Relaxed structures from a DFT study of these cases:
- Ge on In's site with added H near the interface of amorphous Al2O3 on bixbyite In2O3(001)
- Ge on In's site near the interface of amorphous Al2O3 on bixbyite In2O3(001)

They can include metastable forms and reference structures, such as a clean host or a free molecule. Learned potentials proposed many of the starting structures, and made any amorphous part.

A periodic cell (Al44HIn48O138, charge -1), relaxed in r2SCAN:
231
Lattice="10.1571 0 0 0 10.1571 0 0 0 26.5713" pbc="T T T"
O 6.485 4.052 0.099
O 1.964 4.519 0.248
O 3.884 9.488 0.323
In 2.677 7.783 0.934
In 0.211 9.848 1.049
In 7.875 2.713 1.093
In 0.091 4.981 1.064
In 7.606 7.773 1.121
In 5.29 0.594 1.232
In 2.708 2.804 1.242
In 5.351 5.446 1.258
O 9.308 1.262 2.059
O 1.204 6.456 2.118
O 6.314 9.12 2.102
O 4.202 4.051 2.254
O 4.009 6.81 2.31
O 8.745 4.156 2.445
O 9.075 8.677 2.439
O 1.723 9.182 2.379
O 3.668 1.35 2.534
O 6.801 6.362 2.495
O 6.507 1.767 2.598
O 1.379 3.657 2.682
In 7.825 0.14 3.308
In 2.662 5.27 3.317
In 0.478 7.778 3.631
In 5.513 7.803 3.638
In 9.96 2.689 3.653
In 4.928 2.677 3.769
In 2.66 0.154 3.971
In 7.812 5.256 4.022
O 3.993 8.737 4.748
O 1.321 1.693 4.785
O 6.454 3.716 4.798
O 9.106 6.834 4.784
O 6.777 9.23 4.84
O 8.732 1.286 4.852
O 1.725 6.36 4.87
O 3.676 4.156 4.976
O 9.2 4.043 5.239
O 6.332 6.496 5.188
O 1.239 9.117 5.189
O 4.077 1.36 5.282
In 0.136 0.495 6.209
In 2.599 2.719 6.151
In 7.764 2.709 6.209
In 5.265 4.991 6.165
In 0.135 5.602 6.209
In 2.664 7.783 6.198
In 7.757 7.814 6.192
In 5.212 9.981 6.21
O 6.333 1.374 7.194
O 1.255 4.075 7.208
O 4.07 6.366 7.224
O 9.179 9.128 7.184
O 6.691 4.149 7.55
O 8.703 6.36 7.542
O 3.63 9.182 7.545
O 1.71 1.303 7.573
O 9.091 1.742 7.631
O 1.304 6.864 7.632
O 6.398 8.753 7.619
O 3.833 3.496 7.937
In 7.753 0.155 8.406
In 2.577 5.34 8.478
H 3.409 2.908 8.598
In 0.464 2.707 8.764
In 5.693 2.675 8.825
In 4.859 7.795 8.759
In 9.922 7.795 8.774
In 2.65 0.144 9.099
In 7.752 5.265 9.091
O 4.004 1.758 9.915
O 9.092 3.672 9.873
O 6.399 6.828 9.855
O 1.313 8.754 9.91
O 6.815 1.252 9.99
O 1.698 4.125 9.999
O 3.616 6.404 9.989
O 8.708 9.216 9.955
O 6.382 4.066 10.333
O 9.177 6.442 10.342
O 4.077 9.169 10.327
O 1.242 1.366 10.358
In 5.179 0.531 11.346
In 7.798 2.714 11.317
In 0.124 4.891 11.313
In 5.236 5.609 11.293
In 2.673 7.839 11.326
In 7.711 7.798 11.295
In 0.105 10.003 11.316
In 2.656 2.67 11.381
O 4.129 4.033 12.181
O 6.263 9.132 12.264
O 9.18 1.377 12.411
O 1.219 6.437 12.359
O 6.788 6.37 12.628
O 6.415 1.817 12.659
O 8.752 4.129 12.666
O 4.017 6.882 12.708
O 9.077 8.775 12.666
O 1.663 9.201 12.688
O 1.349 3.655 12.779
O 3.617 1.302 12.865
In 7.663 0.133 13.447
In 2.722 5.278 13.387
In 0.382 7.745 13.812
In 9.986 2.739 13.943
In 4.916 2.75 13.867
In 5.504 7.756 13.947
In 7.862 5.325 14.165
In 2.555 0.065 14.3
O 3.811 4.262 14.826
O 8.905 6.995 14.905
O 6.962 8.979 14.916
O 4.142 9.039 15.035
O 1.061 1.419 15.108
O 6.712 3.581 15.103
O 8.675 1.131 15.229
O 5.786 1.252 15.228
O 6.091 6.162 15.279
O 2.12 6.294 15.257
O 9.332 4.176 15.362
O 1.096 8.905 15.469
Al 7.243 2.007 15.797
Al 7.989 8.091 15.97
Al 4.77 0.14 16.109
Al 10.128 0.185 16.111
O 3.34 1.169 16.303
Al 6.019 4.749 16.268
Al 3.048 4.946 16.29
O 1.597 3.881 16.44
Al 1.909 2.097 16.739
Al 0.054 4.793 16.735
Al 1.673 7.333 16.664
O 9.129 9.073 16.95
O 4.625 4.099 17.132
O 0.119 6.523 17.221
O 7.457 4.885 17.403
O 7.059 7.613 17.377
O 0.62 1.09 17.549
O 7.299 2.065 17.565
O 2.859 6.143 17.641
O 5.573 9.896 17.601
O 1.466 8.522 18.035
O 9.758 3.949 18.329
Al 7.996 3.48 18.414
Al 7.588 6.326 18.411
Al 9.87 8.135 18.372
O 2.446 2.778 18.483
Al 4.166 3.2 18.562
Al 5.851 8.3 18.59
Al 6.515 0.814 18.721
O 4.142 8.005 18.999
Al 0.757 0.708 19.281
O 5.014 1.818 19.383
Al 1.089 3.594 19.357
Al 3.353 6.225 19.398
O 6.204 6.596 19.408
Al 2.599 8.725 19.365
O 8.899 6.955 19.459
O 6.817 9.409 19.613
O 9.745 9.534 19.625
O 6.927 3.91 19.722
O 4.281 4.567 19.66
O 2.458 0.278 19.771
O 7.722 1.448 20.041
O 0.302 2.196 20.174
O 1.871 4.889 20.25
O 2.102 7.33 20.304
Al 5.942 5.315 20.597
Al 8.238 9.835 20.666
Al 3.936 1.021 20.772
Al 6.49 2.568 20.914
O 4.288 6.266 21.218
Al 8.566 6.787 21.26
Al 3.695 4.251 21.423
O 3.106 2.487 21.507
Al 9.262 2.272 21.561
Al 1.658 6.171 21.642
O 5.54 1.227 21.731
O 7.31 5.677 21.73
O 5.45 3.947 21.787
O 7.899 8.374 21.798
O 3.742 9.504 21.766
O 9.17 0.543 22.017
O 10.05 6.119 22.002
O 7.759 2.952 22.102
Al 3.989 7.728 22.191
O 0.149 3.396 22.497
O 2.495 4.686 22.686
Al 1.83 2.865 22.806
O 1.496 0.981 22.923
O 2.398 7.363 22.857
Al 6.938 4.241 23.082
Al 2.937 0.006 23.194
Al 6.944 8.303 23.34
Al 0.013 0.086 23.394
Al 9.952 4.956 23.403
Al 5.736 1.196 23.476
O 5.221 7.756 23.48
O 0.11 8.579 23.931
O 6.909 10.033 23.967
O 4.112 0.933 24.111
O 6.122 5.406 24.148
O 6.165 2.743 24.152
O 8.427 4.673 24.164
O 7.951 7.376 24.419
O 0.856 5.875 24.549
Al 1.755 7.718 24.537
O 1.669 3.156 24.583
O 2.492 9.368 24.647
O 9.503 1.072 24.767
Al 4.831 6.366 24.881
Al 2.332 4.879 25.136
O 4.111 4.595 25.276
Al 7.482 5.8 25.26
Al 7.935 0.371 25.361
O 3.137 6.82 25.426
Al 9.448 7.779 25.377
Al 0.481 2.267 25.566
Al 5.272 3.286 25.565
Al 3.232 0.493 25.742
O 6.02 6.744 26.269
O 0.881 8.074 26.294
O 8.615 9.161 26.279
O 4.225 2.031 26.42
O 1.604 1.186 26.51
O 6.944 1.199 26.487
O 9.596 3.249 26.531
O 8.794 6.352 26.521

A periodic cell (Al44HIn48O138, charge -1), relaxed in r2SCAN:
231
Lattice="10.1571 0 0 0 10.1571 0 0 0 26.5713" pbc="T T T"
O 6.503 4.062 0.085
O 1.962 4.523 0.242
O 3.887 9.485 0.32
In 2.678 7.784 0.94
In 7.879 2.713 1.098
In 0.092 4.975 1.072
In 7.609 7.77 1.129
In 0.215 9.846 1.05
In 5.292 0.587 1.236
In 2.713 2.804 1.226
In 5.358 5.45 1.253
O 9.316 1.26 2.059
O 1.205 6.458 2.116
O 6.313 9.113 2.108
O 4.21 4.045 2.215
O 4.011 6.808 2.31
O 9.079 8.675 2.44
O 1.725 9.185 2.383
O 3.667 1.352 2.526
O 8.742 4.153 2.454
O 6.802 6.357 2.502
O 6.51 1.763 2.597
O 1.376 3.658 2.657
In 7.828 0.137 3.306
In 2.664 5.267 3.305
In 0.479 7.777 3.636
In 9.985 2.688 3.656
In 5.516 7.782 3.655
In 4.925 2.689 3.756
In 2.662 0.169 3.977
In 7.798 5.245 4.043
O 3.997 8.744 4.741
O 8.753 1.281 4.841
O 1.349 1.719 4.81
O 6.447 3.701 4.81
O 9.104 6.829 4.786
O 6.787 9.216 4.836
O 3.662 4.16 4.905
O 1.726 6.366 4.864
O 9.225 4.046 5.229
O 6.315 6.462 5.213
O 1.244 9.123 5.189
O 4.095 1.359 5.27
In 0.144 0.504 6.206
In 2.67 2.732 6.202
In 7.799 2.712 6.187
In 5.218 4.932 6.222
In 0.156 5.602 6.213
In 2.67 7.783 6.195
In 7.752 7.8 6.192
In 5.222 9.985 6.194
O 6.361 1.38 7.157
O 1.267 4.069 7.215
O 4.094 6.442 7.204
O 9.178 9.136 7.181
O 6.825 4.175 7.519
O 8.728 6.379 7.544
O 3.629 9.206 7.536
O 1.696 1.305 7.571
O 9.093 1.743 7.642
O 1.333 6.845 7.644
O 6.401 8.769 7.613
O 4.008 3.647 7.729
In 7.743 0.168 8.403
In 2.661 5.286 8.448
In 5.713 2.752 8.708
In 4.862 7.82 8.745
In 0.469 2.722 8.759
In 9.929 7.794 8.754
In 2.571 0.098 9.058
H 3.473 2.555 9.05
In 7.772 5.284 9.089
O 3.843 1.905 9.698
O 6.401 6.846 9.849
O 9.095 3.674 9.883
O 1.293 8.74 9.921
O 6.693 1.273 9.963
O 1.712 4.128 10.009
O 3.624 6.439 9.977
O 8.693 9.235 9.957
O 6.37 4.077 10.302
O 9.182 6.454 10.342
O 4.051 9.27 10.321
O 1.235 1.361 10.366
In 7.774 2.722 11.296
In 0.122 4.9 11.312
In 5.23 5.614 11.275
In 2.674 7.849 11.324
In 7.718 7.791 11.294
In 0.09 10.005 11.32
In 5.214 0.502 11.387
In 2.592 2.677 11.426
O 4.116 4.026 12.166
O 6.277 9.11 12.281
O 9.161 1.38 12.403
O 1.221 6.444 12.358
O 6.782 6.362 12.624
O 6.418 1.815 12.659
O 8.738 4.127 12.66
O 4.019 6.891 12.7
O 9.078 8.771 12.672
O 1.661 9.208 12.687
O 3.632 1.298 12.805
O 1.328 3.674 12.811
In 2.724 5.293 13.387
In 7.677 0.125 13.462
In 0.384 7.743 13.817
In 9.96 2.738 13.947
In 4.92 2.763 13.857
In 5.507 7.747 13.952
In 7.86 5.326 14.162
In 2.553 0.066 14.294
O 3.806 4.26 14.819
O 8.902 6.995 14.906
O 6.958 8.979 14.928
O 4.144 9.046 15.02
O 1.058 1.418 15.099
O 6.708 3.581 15.102
O 8.674 1.133 15.233
O 5.783 1.254 15.217
O 6.087 6.159 15.282
O 2.127 6.299 15.258
O 9.322 4.178 15.367
O 1.099 8.906 15.471
Al 7.237 2.009 15.797
Al 7.991 8.089 15.976
Al 4.771 0.14 16.102
Al 10.132 0.181 16.112
O 3.338 1.171 16.284
Al 6.022 4.748 16.273
Al 3.048 4.945 16.288
O 1.594 3.883 16.435
Al 1.909 2.099 16.734
Al 0.051 4.792 16.736
Al 1.674 7.331 16.669
O 9.131 9.073 16.951
O 4.623 4.097 17.128
O 0.12 6.522 17.221
O 7.458 4.884 17.406
O 7.059 7.611 17.38
O 0.623 1.09 17.546
O 7.293 2.066 17.564
O 2.858 6.14 17.642
O 5.57 9.897 17.597
O 1.467 8.521 18.037
O 9.758 3.947 18.329
Al 7.996 3.476 18.417
Al 7.588 6.325 18.416
Al 9.871 8.134 18.375
O 2.446 2.779 18.478
Al 4.165 3.201 18.562
Al 5.85 8.299 18.59
Al 6.511 0.814 18.721
O 4.141 8.005 18.997
Al 0.757 0.707 19.28
O 5.011 1.816 19.38
Al 1.091 3.593 19.357
Al 3.353 6.224 19.399
O 6.203 6.596 19.409
Al 2.599 8.725 19.368
O 8.9 6.955 19.46
O 6.815 9.409 19.611
O 9.744 9.535 19.624
O 6.925 3.91 19.722
O 4.282 4.567 19.66
O 2.459 0.279 19.77
O 7.72 1.448 20.036
O 0.303 2.195 20.173
O 1.873 4.888 20.25
O 2.1 7.329 20.303
Al 5.942 5.315 20.599
Al 8.236 9.836 20.666
Al 3.938 1.02 20.772
Al 6.492 2.569 20.915
O 4.288 6.266 21.217
Al 8.568 6.787 21.263
Al 3.697 4.25 21.423
O 3.107 2.487 21.506
Al 9.267 2.272 21.563
Al 1.659 6.171 21.644
O 5.543 1.226 21.729
O 7.311 5.676 21.73
O 5.451 3.946 21.786
O 7.899 8.375 21.799
O 3.742 9.502 21.762
O 9.17 0.544 22.017
O 10.051 6.118 22.002
O 7.763 2.953 22.099
Al 3.991 7.727 22.193
O 0.152 3.397 22.495
O 2.498 4.687 22.686
Al 1.832 2.864 22.807
O 1.496 0.98 22.921
O 2.399 7.365 22.856
Al 6.941 4.24 23.083
Al 2.936 0.004 23.192
Al 6.948 8.299 23.344
Al 0.012 0.085 23.395
Al 9.953 4.956 23.404
Al 5.739 1.193 23.476
O 5.223 7.755 23.479
O 0.109 8.578 23.933
O 6.911 10.031 23.97
O 4.113 0.93 24.106
O 6.168 2.741 24.149
O 6.124 5.406 24.148
O 8.429 4.67 24.165
O 7.954 7.369 24.422
O 0.857 5.878 24.546
Al 1.756 7.718 24.538
O 1.669 3.156 24.582
O 2.493 9.367 24.645
O 9.504 1.072 24.767
Al 4.834 6.365 24.881
Al 2.336 4.883 25.134
O 4.115 4.593 25.277
Al 7.482 5.79 25.269
Al 7.937 0.37 25.365
O 3.139 6.817 25.424
Al 9.448 7.776 25.38
Al 0.482 2.267 25.566
Al 5.279 3.287 25.564
Al 3.236 0.491 25.739
O 6.021 6.747 26.268
O 0.883 8.075 26.295
O 8.616 9.159 26.282
O 4.233 2.026 26.413
O 1.608 1.185 26.506
O 6.946 1.2 26.49
O 9.597 3.247 26.532
O 8.795 6.35 26.527

A periodic cell (Al44HIn48O138, charge +1), relaxed in r2SCAN:
231
Lattice="10.1571 0 0 0 10.1571 0 0 0 26.5713" pbc="T T T"
O 6.498 4.046 0.117
O 1.971 4.543 0.259
O 3.887 9.492 0.341
In 2.687 7.787 0.928
In 0.217 9.847 1.04
In 7.884 2.712 1.099
In 0.089 4.985 1.052
In 7.599 7.773 1.117
In 5.299 0.594 1.232
In 2.711 2.811 1.213
In 5.345 5.45 1.237
O 9.322 1.257 2.085
O 1.202 6.453 2.128
O 6.314 9.117 2.123
O 4.205 4.056 2.226
O 4.009 6.813 2.325
O 1.722 9.188 2.395
O 3.668 1.364 2.533
O 8.75 4.153 2.466
O 6.793 6.358 2.508
O 9.073 8.676 2.452
O 6.511 1.762 2.617
O 1.384 3.647 2.674
In 7.83 0.138 3.3
In 2.659 5.267 3.295
In 0.481 7.782 3.619
In 5.522 7.78 3.644
In 4.92 2.697 3.744
In 9.98 2.694 3.655
In 2.66 0.187 3.958
In 7.798 5.245 4.03
O 4.011 8.763 4.732
O 1.346 1.731 4.832
O 6.447 3.697 4.815
O 9.11 6.832 4.79
O 6.795 9.214 4.845
O 8.744 1.286 4.858
O 3.66 4.168 4.909
O 1.737 6.38 4.87
O 9.207 4.048 5.247
O 6.332 6.457 5.22
O 1.246 9.14 5.181
O 4.096 1.363 5.271
In 0.148 0.511 6.194
In 2.684 2.733 6.203
In 7.777 2.707 6.201
In 5.244 4.915 6.213
In 0.15 5.611 6.188
In 2.676 7.832 6.164
In 7.756 7.799 6.187
In 5.231 9.989 6.184
O 4.131 6.492 7.141
O 6.339 1.377 7.175
O 1.259 4.093 7.218
O 9.186 9.141 7.166
O 3.644 9.226 7.534
O 1.721 1.297 7.579
O 9.099 1.743 7.64
O 6.814 4.135 7.556
O 8.739 6.383 7.554
O 1.331 6.881 7.608
O 6.413 8.764 7.614
O 4.03 3.687 7.677
In 2.701 5.373 8.297
In 7.75 0.166 8.386
In 0.489 2.666 8.733
In 4.872 7.818 8.741
In 9.939 7.811 8.75
In 5.592 2.708 8.763
In 2.675 0.162 9.1
In 7.779 5.265 9.08
H 2.865 3.337 9.36
O 2.132 3.843 9.777
O 6.395 6.817 9.835
O 6.806 1.289 9.935
O 4.01 1.745 9.938
O 9.256 3.711 9.927
O 3.603 6.387 9.932
O 1.323 8.755 9.888
O 8.705 9.212 9.934
O 6.419 4.061 10.299
O 9.176 6.449 10.339
O 4.089 9.159 10.313
O 1.242 1.343 10.379
In 5.211 0.529 11.317
In 7.793 2.687 11.281
In 5.234 5.58 11.27
In 2.683 7.828 11.296
In 7.694 7.801 11.286
In 0.104 9.973 11.318
In 2.659 2.534 11.517
In 10.149 4.939 11.451
O 4.121 4 12.17
O 6.268 9.129 12.24
O 1.221 6.42 12.332
O 9.168 1.362 12.384
O 6.411 1.807 12.633
O 6.783 6.356 12.607
O 9.082 8.754 12.649
O 1.283 3.665 12.683
O 8.666 4.091 12.689
O 4.019 6.857 12.663
O 1.678 9.172 12.673
O 3.642 1.245 12.9
In 2.732 5.267 13.375
In 7.655 0.121 13.453
In 0.388 7.733 13.823
In 4.937 2.727 13.894
In 5.498 7.729 13.943
In 9.953 2.707 13.957
In 7.82 5.313 14.195
In 2.551 0.019 14.333
O 3.74 4.183 14.802
O 8.898 6.979 14.878
O 6.971 8.939 14.892
O 4.155 9.001 15.025
O 1.057 1.409 15.079
O 6.695 3.555 15.116
O 8.672 1.124 15.209
O 5.803 1.207 15.204
O 2.123 6.288 15.228
O 9.325 4.172 15.337
O 6.045 6.109 15.258
O 1.089 8.903 15.454
Al 7.238 1.983 15.81
Al 8.002 8.077 15.971
Al 4.778 0.108 16.105
Al 10.13 0.174 16.113
O 3.333 1.134 16.261
Al 6.029 4.729 16.305
Al 3.038 4.909 16.283
O 1.576 3.861 16.419
Al 1.918 2.086 16.738
Al 0.036 4.767 16.737
Al 1.675 7.287 16.68
O 9.131 9.066 16.941
O 4.611 4.074 17.112
O 0.107 6.501 17.197
O 7.473 4.861 17.405
O 7.061 7.578 17.358
O 0.63 1.077 17.538
O 7.296 2.05 17.565
O 2.847 6.109 17.628
O 5.585 9.879 17.591
O 1.468 8.498 18.022
O 9.762 3.929 18.33
Al 8.004 3.449 18.439
Al 7.604 6.309 18.417
Al 9.873 8.135 18.379
O 2.45 2.774 18.466
Al 4.17 3.193 18.571
Al 5.859 8.28 18.588
Al 6.51 0.8 18.729
O 4.143 7.982 18.972
Al 0.763 0.705 19.283
O 5.009 1.802 19.374
Al 1.099 3.587 19.364
Al 3.358 6.214 19.395
O 6.217 6.588 19.406
Al 2.605 8.714 19.354
O 8.912 6.949 19.457
O 6.825 9.395 19.607
O 9.749 9.534 19.617
O 6.928 3.908 19.726
O 4.291 4.564 19.655
O 2.464 0.267 19.761
O 7.721 1.447 20.032
O 0.31 2.191 20.177
O 1.888 4.877 20.261
O 2.106 7.321 20.296
Al 5.948 5.316 20.605
Al 8.242 9.833 20.666
Al 3.942 1.014 20.774
Al 6.501 2.567 20.923
O 4.296 6.265 21.215
Al 8.577 6.784 21.264
Al 3.701 4.248 21.427
O 3.111 2.483 21.508
Al 9.282 2.272 21.577
Al 1.669 6.171 21.643
O 5.549 1.225 21.731
O 7.318 5.677 21.74
O 5.457 3.946 21.793
O 7.91 8.373 21.802
O 3.749 9.5 21.769
O 9.178 0.541 22.019
O 10.062 6.118 22.006
O 7.774 2.952 22.105
Al 4.001 7.725 22.192
O 0.166 3.395 22.513
O 2.512 4.684 22.706
Al 1.846 2.862 22.82
O 1.504 0.98 22.939
O 2.41 7.361 22.859
Al 6.95 4.241 23.085
Al 2.945 0.002 23.198
Al 6.955 8.299 23.343
Al 0.019 0.083 23.397
Al 9.965 4.96 23.407
Al 5.743 1.193 23.477
O 5.231 7.746 23.488
O 0.121 8.578 23.947
O 6.912 10.028 23.978
O 4.12 0.931 24.118
O 6.181 2.736 24.162
O 8.442 4.672 24.173
O 6.132 5.396 24.169
O 7.96 7.377 24.434
Al 1.766 7.718 24.534
O 1.683 3.156 24.602
O 0.862 5.885 24.564
O 2.503 9.365 24.657
O 9.508 1.065 24.778
Al 4.844 6.379 24.881
Al 2.343 4.883 25.137
O 4.125 4.606 25.315
Al 7.499 5.797 25.261
Al 7.939 0.366 25.366
O 3.148 6.831 25.442
Al 9.461 7.777 25.384
Al 0.484 2.263 25.565
Al 5.286 3.291 25.567
Al 3.242 0.49 25.742
O 6.032 6.756 26.283
O 0.886 8.086 26.321
O 8.622 9.158 26.296
O 4.238 2.028 26.426
O 1.607 1.186 26.525
O 6.962 1.185 26.515
O 8.801 6.349 26.541
O 9.608 3.239 26.552

A periodic cell (Al44HIn48O138, charge +1), relaxed in r2SCAN:
231
Lattice="10.1571 0 0 0 10.1571 0 0 0 26.5713" pbc="T T T"
O 6.502 4.05 0.11
O 1.955 4.534 0.266
O 3.872 9.491 0.34
In 2.677 7.79 0.918
In 0.067 4.998 1.021
In 0.209 9.84 1.045
In 7.879 2.711 1.086
In 7.581 7.768 1.115
In 5.284 0.594 1.222
In 2.702 2.8 1.216
In 5.336 5.45 1.224
O 9.315 1.252 2.085
O 1.183 6.445 2.118
O 6.289 9.111 2.12
O 4.204 4.05 2.204
O 3.998 6.82 2.319
O 1.71 9.181 2.416
O 3.661 1.355 2.544
O 8.753 4.158 2.457
O 6.777 6.356 2.512
O 9.059 8.67 2.455
O 6.505 1.764 2.595
O 1.417 3.612 2.727
In 7.794 0.125 3.275
In 2.655 5.287 3.263
In 9.96 2.7 3.642
In 0.469 7.764 3.622
In 4.942 2.704 3.726
In 5.506 7.779 3.658
In 2.671 0.166 3.98
In 7.789 5.244 4.031
O 8.681 1.301 4.815
O 6.453 3.695 4.825
O 9.094 6.83 4.796
O 3.999 8.752 4.773
O 1.297 1.688 4.9
O 3.704 4.232 4.858
O 1.726 6.376 4.864
O 6.778 9.213 4.85
O 9.21 4.044 5.243
O 6.31 6.452 5.224
O 1.244 9.12 5.206
O 4.088 1.388 5.263
In 2.657 2.86 6.045
In 0.003 0.425 6.066
In 7.797 2.724 6.225
In 5.247 4.916 6.249
In 0.143 5.619 6.207
In 2.675 7.777 6.213
In 7.718 7.777 6.207
In 5.213 10.005 6.214
O 6.394 1.372 7.18
O 1.26 4.078 7.177
O 4.103 6.445 7.2
O 9.158 9.105 7.168
O 9.266 1.681 7.587
O 6.819 4.123 7.562
O 8.716 6.367 7.552
O 1.332 6.831 7.643
O 6.384 8.77 7.623
O 3.606 9.216 7.566
O 4.026 3.664 7.665
O 2.184 1.612 7.804
H 2.892 2.153 8.225
In 7.763 0.156 8.416
In 2.683 5.26 8.437
In 5.595 2.709 8.786
In 0.491 2.753 8.787
In 4.869 7.784 8.764
In 9.94 7.765 8.774
In 7.765 5.257 9.11
In 2.695 0.055 9.225
O 6.42 6.826 9.845
O 6.81 1.283 9.941
O 4.027 1.719 9.935
O 9.098 3.66 9.866
O 1.324 8.711 9.919
O 8.732 9.2 9.934
O 1.715 4.121 9.98
O 3.635 6.376 9.971
O 1.242 1.33 10.333
O 6.368 4.063 10.309
O 9.195 6.424 10.34
O 4.118 9.112 10.37
In 7.783 2.711 11.305
In 0.133 4.873 11.327
In 5.249 5.596 11.302
In 2.683 7.782 11.35
In 7.727 7.786 11.304
In 0.112 9.985 11.337
In 5.209 0.531 11.358
In 2.679 2.661 11.366
O 4.133 4.02 12.172
O 6.295 9.131 12.247
O 9.175 1.365 12.384
O 1.23 6.413 12.358
O 6.42 1.814 12.646
O 8.749 4.115 12.646
O 6.803 6.356 12.614
O 1.346 3.629 12.745
O 4.034 6.848 12.707
O 9.099 8.755 12.658
O 1.686 9.18 12.672
O 3.623 1.288 12.842
In 2.725 5.248 13.4
In 7.674 0.125 13.46
In 0.403 7.725 13.831
In 4.92 2.726 13.883
In 9.986 2.719 13.943
In 5.515 7.735 13.957
In 7.867 5.304 14.17
In 2.563 0.055 14.303
O 3.798 4.22 14.822
O 8.913 6.979 14.885
O 6.981 8.95 14.902
O 4.161 9.031 15.009
O 1.065 1.408 15.089
O 6.715 3.563 15.096
O 8.683 1.125 15.209
O 5.81 1.223 15.203
O 2.135 6.288 15.247
O 9.342 4.166 15.343
O 6.095 6.13 15.261
O 1.109 8.903 15.456
Al 7.252 1.995 15.8
Al 8.007 8.072 15.971
Al 4.783 0.125 16.1
Al 10.143 0.172 16.111
O 3.349 1.16 16.262
Al 6.041 4.734 16.28
Al 3.059 4.923 16.296
O 1.599 3.869 16.424
Al 1.923 2.09 16.739
Al 0.054 4.772 16.737
Al 1.685 7.302 16.68
O 9.141 9.062 16.939
O 4.635 4.088 17.124
O 0.122 6.505 17.208
O 7.479 4.866 17.401
O 7.067 7.591 17.368
O 0.636 1.079 17.542
O 7.306 2.056 17.561
O 2.869 6.125 17.641
O 5.585 9.888 17.59
O 1.471 8.506 18.029
O 9.773 3.933 18.332
Al 8.01 3.459 18.43
Al 7.596 6.31 18.415
Al 9.875 8.129 18.375
O 2.458 2.777 18.475
Al 4.178 3.2 18.568
Al 5.864 8.292 18.585
Al 6.519 0.808 18.722
O 4.15 8.003 18.987
Al 0.761 0.702 19.282
O 5.019 1.812 19.381
Al 1.103 3.582 19.371
Al 3.403 6.24 19.395
O 6.206 6.586 19.404
Al 2.602 8.717 19.362
O 8.906 6.946 19.459
O 6.827 9.402 19.607
O 9.75 9.529 19.622
O 6.935 3.91 19.726
O 4.291 4.569 19.659
O 2.464 0.27 19.769
O 7.726 1.448 20.036
O 0.309 2.187 20.182
O 1.89 4.848 20.305
O 2.115 7.31 20.293
Al 5.946 5.309 20.603
Al 8.242 9.833 20.664
Al 3.939 1.017 20.772
Al 6.495 2.564 20.916
O 4.298 6.268 21.218
Al 8.571 6.782 21.261
Al 3.683 4.247 21.424
O 3.107 2.478 21.518
Al 9.273 2.27 21.572
Al 1.664 6.165 21.639
O 5.545 1.22 21.732
O 7.311 5.678 21.744
O 5.449 3.943 21.791
O 7.904 8.37 21.802
O 3.744 9.497 21.772
O 9.171 0.539 22.023
O 10.056 6.118 22.009
O 7.765 2.95 22.107
Al 3.994 7.724 22.192
O 0.159 3.389 22.523
O 2.52 4.678 22.739
Al 1.842 2.859 22.824
O 1.496 0.977 22.946
O 2.401 7.355 22.859
Al 6.937 4.239 23.079
Al 2.938 0 23.196
Al 6.946 8.296 23.338
Al 0.011 0.079 23.397
Al 9.953 4.957 23.404
Al 5.735 1.19 23.475
O 5.22 7.745 23.493
O 0.112 8.572 23.949
O 6.903 10.023 23.978
O 4.113 0.925 24.121
O 6.169 2.733 24.164
O 8.43 4.671 24.172
O 6.115 5.391 24.169
O 7.948 7.375 24.435
Al 1.755 7.713 24.528
O 1.683 3.142 24.613
O 0.849 5.878 24.573
O 2.491 9.361 24.655
O 9.501 1.055 24.784
Al 4.833 6.383 24.878
Al 2.335 4.87 25.134
O 4.119 4.611 25.346
Al 7.486 5.792 25.255
Al 7.929 0.358 25.364
O 3.136 6.832 25.444
Al 9.448 7.776 25.382
Al 0.477 2.251 25.564
Al 5.281 3.291 25.567
Al 3.23 0.487 25.736
O 6.024 6.761 26.282
O 0.872 8.086 26.328
O 8.608 9.152 26.301
O 4.229 2.025 26.427
O 1.598 1.177 26.533
O 6.954 1.179 26.514
O 9.604 3.233 26.549
O 8.787 6.347 26.538
